Relaxed structures from a DFT study of SiMe4 adsorbed on hydroxylated hexagonal La2O3(0001), with 10.0 OH per nm²

They can include metastable forms and reference structures, such as a clean host or a free molecule. Learned potentials proposed many of the starting structures, and made any amorphous part.

A slab (C4H24La36O60Si), relaxed in r2SCAN+rVV10 with the first 45 atoms held:
125
Lattice="11.7859 0 0 -5.893 10.2069 0 0 0 33" pbc="T T F"
O 1.963 1.134 5
O 5.891 1.134 5
O 9.82 1.134 5
O -0.001 4.536 5
O 3.927 4.536 5
O 7.856 4.536 5
O -1.966 7.938 5
O 1.963 7.938 5
O 5.891 7.938 5
La -0.001 2.267 5.603
La 3.928 2.267 5.603
La 7.856 2.267 5.603
La -1.965 5.67 5.603
La 1.963 5.67 5.603
La 5.892 5.67 5.603
La -3.93 9.072 5.603
La -0.001 9.072 5.603
La 3.928 9.072 5.603
O 3.926 0 7.106
O 7.855 0 7.106
O 11.784 0 7.106
O 1.962 3.402 7.106
O 5.891 3.402 7.106
O 9.82 3.402 7.106
O -0.002 6.805 7.106
O 3.926 6.805 7.106
O 7.855 6.805 7.106
La 1.96 1.131 8.585
La 5.888 1.131 8.585
La 9.817 1.131 8.585
La -0.005 4.533 8.585
La 3.924 4.533 8.585
La 7.853 4.533 8.585
La -1.969 7.936 8.585
La 1.96 7.936 8.585
La 5.888 7.936 8.585
O -0.004 2.265 9.241
O 3.924 2.265 9.241
O 7.853 2.265 9.241
O -1.968 5.668 9.241
O 1.96 5.668 9.241
O 5.889 5.668 9.241
O -3.933 9.07 9.241
O -0.004 9.07 9.241
O 3.924 9.07 9.241
O 5.878 1.048 11.011
O 1.891 1.159 11.042
O 9.89 1.184 11.045
O 5.886 7.935 10.964
O 3.972 4.572 11.105
O 7.777 4.576 11.078
O -1.916 7.875 11.123
O 1.943 7.902 11.131
O 0.001 4.562 11.255
La 3.906 2.215 11.678
La 7.848 2.223 11.682
La 5.885 5.782 11.738
La -3.96 9.073 11.744
La 0 9.07 11.655
La 3.985 9.115 11.744
La -0.001 2.252 11.794
La -2.065 5.626 11.754
La 2.045 5.643 11.761
O 5.845 2.778 13.207
O 6.036 9.873 13.248
O 2.501 3.176 13.341
O 9.165 3.27 13.339
O -4.044 7.135 13.312
O 4.046 7.305 13.32
O 3.634 0.124 13.402
O 8.142 0.247 13.388
H 5.873 3.65 13.678
O 0.048 8.657 13.985
O -1.662 5.844 14.129
O 5.837 5.188 14.248
O 1.75 5.79 14.157
O -0.102 2.374 14.329
La 5.89 0.765 14.744
La 1.916 1.275 14.69
La 5.891 7.834 14.744
La 9.627 1.429 14.844
La 8.06 4.731 14.822
La 3.687 4.559 14.899
La -1.997 8.009 14.906
La 2.11 7.995 14.894
La 0.001 4.633 15.189
O 4.136 2.203 15.708
O 7.391 2.495 15.709
O 4.352 9.47 15.792
O -4.079 9.395 15.895
O 3.884 6.645 16.213
O -3.837 6.67 16.336
O 0.072 6.886 16.285
O 1.845 3.539 16.424
O -1.919 3.62 16.388
O 1.671 9.927 16.399
H 7.512 2.19 16.615
H 3.849 9.399 16.613
O -1.123 9.641 16.554
H 4.023 2.194 16.663
H -4.075 8.874 16.704
H 5.781 3.807 17.047
H 0.935 9.752 17.003
H -1.895 10.05 16.956
H -0.047 7.381 17.101
H 3.929 6.724 17.169
H 9.594 3.551 17.307
H -3.723 6.543 17.282
H 1.904 3.427 17.375
C 5.501 4.295 17.988
H 4.419 4.47 17.98
H 5.988 5.273 18.014
H 5.283 1.03 18.454
H 8.089 2.175 18.628
C 5.017 1.607 19.346
H 3.937 1.786 19.321
H 8.389 3.782 19.322
C 7.809 2.861 19.433
Si 5.965 3.216 19.448
H 5.217 0.971 20.212
H 8.12 2.39 20.369
C 5.53 4.116 21.032
H 4.464 4.356 21.069
H 6.081 5.055 21.12
H 5.763 3.512 21.911

A slab (C4H24La36O60Si), relaxed in r2SCAN+rVV10 with the first 45 atoms held:
125
Lattice="11.7859 0 0 -5.893 10.2069 0 0 0 33" pbc="T T F"
O 1.963 1.134 5
O 5.891 1.134 5
O 9.82 1.134 5
O -0.001 4.536 5
O 3.927 4.536 5
O 7.856 4.536 5
O -1.966 7.938 5
O 1.963 7.938 5
O 5.891 7.938 5
La -0.001 2.267 5.603
La 3.928 2.267 5.603
La 7.856 2.267 5.603
La -1.965 5.67 5.603
La 1.963 5.67 5.603
La 5.892 5.67 5.603
La -3.93 9.072 5.603
La -0.001 9.072 5.603
La 3.928 9.072 5.603
O 3.926 0 7.106
O 7.855 0 7.106
O 11.784 0 7.106
O 1.962 3.402 7.106
O 5.891 3.402 7.106
O 9.82 3.402 7.106
O -0.002 6.805 7.106
O 3.926 6.805 7.106
O 7.855 6.805 7.106
La 1.96 1.131 8.585
La 5.888 1.131 8.585
La 9.817 1.131 8.585
La -0.005 4.533 8.585
La 3.924 4.533 8.585
La 7.853 4.533 8.585
La -1.969 7.936 8.585
La 1.96 7.936 8.585
La 5.888 7.936 8.585
O -0.004 2.265 9.241
O 3.924 2.265 9.241
O 7.853 2.265 9.241
O -1.968 5.668 9.241
O 1.96 5.668 9.241
O 5.889 5.668 9.241
O -3.933 9.07 9.241
O -0.004 9.07 9.241
O 3.924 9.07 9.241
O 5.881 1.048 11.011
O 1.891 1.161 11.038
O 9.89 1.179 11.045
O 5.886 7.935 10.961
O 3.974 4.569 11.106
O 7.783 4.572 11.082
O -1.915 7.881 11.12
O 1.94 7.905 11.132
O -0.006 4.559 11.257
La 3.907 2.213 11.677
La 7.852 2.22 11.684
La 2.04 5.641 11.746
La 5.888 5.783 11.732
La -3.963 9.077 11.747
La -0.001 9.073 11.66
La 3.99 9.112 11.746
La 0 2.246 11.801
La -2.067 5.636 11.755
O 5.851 2.776 13.211
O 6.024 9.87 13.233
O 2.479 3.182 13.32
O 9.18 3.255 13.346
O -4.044 7.14 13.297
O 4.041 7.278 13.317
O 3.633 0.152 13.415
O 8.141 0.242 13.398
H 5.876 3.651 13.676
O 0.033 8.671 13.996
O 1.722 5.805 14.13
O -1.678 5.852 14.135
O 5.847 5.19 14.233
O -0.097 2.357 14.351
La 1.933 1.299 14.707
La 5.902 7.817 14.736
La 5.893 0.777 14.761
La 8.057 4.717 14.822
La 9.626 1.422 14.857
La 3.679 4.588 14.851
La -2.001 8.01 14.938
La 2.101 7.993 14.878
La -0.007 4.631 15.17
O 4.153 2.251 15.714
O 7.401 2.497 15.745
O 4.356 9.451 15.789
O -4.08 9.379 15.863
O 3.895 6.617 16.226
O 7.899 6.646 16.313
O 0.059 6.888 16.279
O -1.904 3.619 16.398
O 1.88 3.623 16.39
O 1.685 9.899 16.4
H 3.823 9.365 16.589
O -1.123 9.667 16.569
H 7.51 2.21 16.658
H 4.045 2.277 16.67
H -4.117 8.964 16.73
H 0.943 9.751 17.006
H -1.86 10.109 17
H 0.055 0.885 17.144
H -0.027 7.347 17.119
H 3.865 6.684 17.184
H 1.906 3.461 17.335
H 9.594 3.592 17.313
H 7.862 6.598 17.271
H 5.496 8.272 17.963
C 0.338 1.208 18.151
H 1.429 1.152 18.223
H 0.038 2.253 18.269
H 8.994 0.173 18.401
H 6.907 8.345 19.032
C 5.827 8.513 18.978
Si 11.303 0.086 19.405
C 9.451 0.359 19.378
H 9.221 1.392 19.659
H 5.352 7.807 19.665
H 3.055 9.917 20.1
C 0.169 0.473 21.119
H 1.25 0.322 21.176
H -0.035 1.511 21.394
H 5.598 10.042 21.875

A slab (C4H24La36O60Si), relaxed in r2SCAN+rVV10 with the first 45 atoms held:
125
Lattice="11.7859 0 0 -5.893 10.2069 0 0 0 33" pbc="T T F"
O 1.963 1.134 5
O 5.891 1.134 5
O 9.82 1.134 5
O -0.001 4.536 5
O 3.927 4.536 5
O 7.856 4.536 5
O -1.966 7.938 5
O 1.963 7.938 5
O 5.891 7.938 5
La -0.001 2.267 5.603
La 3.928 2.267 5.603
La 7.856 2.267 5.603
La -1.965 5.67 5.603
La 1.963 5.67 5.603
La 5.892 5.67 5.603
La -3.93 9.072 5.603
La -0.001 9.072 5.603
La 3.928 9.072 5.603
O 3.926 0 7.106
O 7.855 0 7.106
O 11.784 0 7.106
O 1.962 3.402 7.106
O 5.891 3.402 7.106
O 9.82 3.402 7.106
O -0.002 6.805 7.106
O 3.926 6.805 7.106
O 7.855 6.805 7.106
La 1.96 1.131 8.585
La 5.888 1.131 8.585
La 9.817 1.131 8.585
La -0.005 4.533 8.585
La 3.924 4.533 8.585
La 7.853 4.533 8.585
La -1.969 7.936 8.585
La 1.96 7.936 8.585
La 5.888 7.936 8.585
O -0.004 2.265 9.241
O 3.924 2.265 9.241
O 7.853 2.265 9.241
O -1.968 5.668 9.241
O 1.96 5.668 9.241
O 5.889 5.668 9.241
O -3.933 9.07 9.241
O -0.004 9.07 9.241
O 3.924 9.07 9.241
O 5.877 1.052 11.01
O 1.892 1.155 11.039
O 9.89 1.186 11.045
O 5.883 7.934 10.962
O 3.966 4.567 11.111
O 7.777 4.574 11.076
O -1.908 7.877 11.121
O 1.943 7.909 11.127
O 0.003 4.557 11.267
La 3.902 2.211 11.68
La 7.849 2.224 11.687
La -2.065 5.628 11.748
La 5.884 5.779 11.73
La -3.957 9.068 11.74
La 0.002 9.077 11.66
La 3.988 9.12 11.743
La 0.002 2.243 11.805
La 2.044 5.651 11.758
O 5.833 2.777 13.215
O 6.057 9.863 13.229
O 2.475 3.152 13.343
O 9.166 3.277 13.348
O -4.041 7.114 13.295
O 4.034 7.308 13.313
O 3.646 0.116 13.412
O 8.134 0.282 13.393
H 5.872 3.654 13.677
O 0.069 8.67 13.995
O -1.647 5.866 14.114
O 5.825 5.192 14.231
O 1.762 5.782 14.154
O -0.124 2.337 14.357
La 1.908 1.254 14.699
La 5.891 7.819 14.72
La 5.896 0.78 14.765
La 8.058 4.759 14.805
La 9.585 1.443 14.881
La 3.682 4.54 14.887
La -1.972 8.02 14.906
La 2.12 7.984 14.911
La 0.001 4.619 15.159
O 4.136 2.212 15.738
O 7.365 2.541 15.731
O 4.332 9.436 15.74
O -4.09 9.377 15.891
O 3.917 6.59 16.234
O -3.863 6.704 16.332
O 0.096 6.875 16.274
O 1.812 3.505 16.409
O -1.958 3.716 16.367
O 1.712 9.944 16.396
H -4.037 8.745 16.616
H 3.87 9.39 16.586
O -1.087 9.63 16.568
H 3.997 2.176 16.689
H 7.467 2.3 16.657
H 0.973 9.792 17.003
H -0.031 7.361 17.094
H -1.803 10.041 17.061
H 3.97 6.727 17.183
H -0.391 1.313 17.316
H 9.66 3.6 17.304
H 7.962 6.514 17.273
H 1.919 3.397 17.357
H 5.888 8.459 17.88
H 2.261 0.464 18.027
H 9.967 1.107 18.349
C -0.753 1.358 18.348
H -0.641 2.392 18.684
C 5.736 8.624 18.949
C 2.063 0.55 19.1
H 4.688 8.403 19.172
Si 0.25 0.187 19.411
H 2.323 1.563 19.421
H 6.352 7.907 19.5
H -3.165 10.063 19.621
C -0.159 0.459 21.218
H 10.567 0.281 21.414
H 0.068 1.482 21.527
H -5.48 9.992 21.862

A slab (C4H24La36O60Si), relaxed in r2SCAN+rVV10 with the first 45 atoms held:
125
Lattice="11.7859 0 0 -5.893 10.2069 0 0 0 33" pbc="T T F"
O 1.963 1.134 5
O 5.891 1.134 5
O 9.82 1.134 5
O -0.001 4.536 5
O 3.927 4.536 5
O 7.856 4.536 5
O -1.966 7.938 5
O 1.963 7.938 5
O 5.891 7.938 5
La -0.001 2.267 5.603
La 3.928 2.267 5.603
La 7.856 2.267 5.603
La -1.965 5.67 5.603
La 1.963 5.67 5.603
La 5.892 5.67 5.603
La -3.93 9.072 5.603
La -0.001 9.072 5.603
La 3.928 9.072 5.603
O 3.926 0 7.106
O 7.855 0 7.106
O 11.784 0 7.106
O 1.962 3.402 7.106
O 5.891 3.402 7.106
O 9.82 3.402 7.106
O -0.002 6.805 7.106
O 3.926 6.805 7.106
O 7.855 6.805 7.106
La 1.96 1.131 8.585
La 5.888 1.131 8.585
La 9.817 1.131 8.585
La -0.005 4.533 8.585
La 3.924 4.533 8.585
La 7.853 4.533 8.585
La -1.969 7.936 8.585
La 1.96 7.936 8.585
La 5.888 7.936 8.585
O -0.004 2.265 9.241
O 3.924 2.265 9.241
O 7.853 2.265 9.241
O -1.968 5.668 9.241
O 1.96 5.668 9.241
O 5.889 5.668 9.241
O -3.933 9.07 9.241
O -0.004 9.07 9.241
O 3.924 9.07 9.241
O 5.878 1.047 11.011
O 1.891 1.158 11.043
O 9.89 1.184 11.045
O 5.886 7.934 10.964
O 3.972 4.571 11.105
O 7.778 4.576 11.078
O -1.916 7.875 11.123
O 1.944 7.901 11.13
O 0.002 4.562 11.254
La 3.907 2.215 11.679
La 7.848 2.223 11.682
La 5.885 5.782 11.739
La -3.96 9.072 11.744
La 0.001 9.069 11.656
La 3.985 9.115 11.744
La -0.001 2.252 11.794
La -2.064 5.625 11.754
La 2.046 5.642 11.762
O 5.846 2.778 13.207
O 6.034 9.871 13.248
O 2.506 3.175 13.343
O 9.168 3.271 13.335
O -4.043 7.136 13.313
O 4.048 7.303 13.319
O 3.635 0.124 13.402
O 8.142 0.246 13.387
H 5.875 3.649 13.679
O 0.05 8.656 13.985
O -1.66 5.843 14.128
O 5.84 5.186 14.249
O 1.752 5.788 14.158
O -0.098 2.374 14.327
La 5.892 0.764 14.744
La 1.919 1.275 14.692
La 5.892 7.834 14.744
La 9.631 1.427 14.841
La 8.063 4.73 14.822
La 3.69 4.559 14.902
La -1.996 8.009 14.905
La 2.111 7.994 14.896
La 0.003 4.633 15.19
O 4.14 2.202 15.711
O 7.395 2.493 15.706
O 4.351 9.468 15.792
O -4.079 9.393 15.893
O 3.886 6.643 16.214
O -3.83 6.669 16.337
O 0.076 6.885 16.285
O 1.845 3.535 16.422
O -1.916 3.617 16.385
O 1.67 9.925 16.4
H 7.52 2.185 16.61
H 3.85 9.399 16.614
O -1.121 9.638 16.555
H 4.033 2.19 16.666
H -4.072 8.869 16.701
H 5.788 3.805 17.041
H 0.933 9.749 17.002
H -1.889 10.047 16.964
H -0.045 7.382 17.1
H 3.932 6.725 17.17
H 9.595 3.547 17.303
H -3.712 6.542 17.282
H 1.905 3.422 17.374
C 5.517 4.293 17.983
H 4.435 4.468 17.986
H 6.004 5.272 18.002
H 5.308 1.032 18.453
H 8.118 2.168 18.605
C 5.056 1.606 19.35
H 3.975 1.783 19.342
H 8.423 3.787 19.27
C 7.847 2.867 19.403
Si 6.002 3.218 19.439
H 5.272 0.968 20.211
H 8.172 2.412 20.343
C 5.586 4.118 21.028
H 4.521 4.357 21.078
H 6.139 5.057 21.11
H 5.831 3.513 21.905
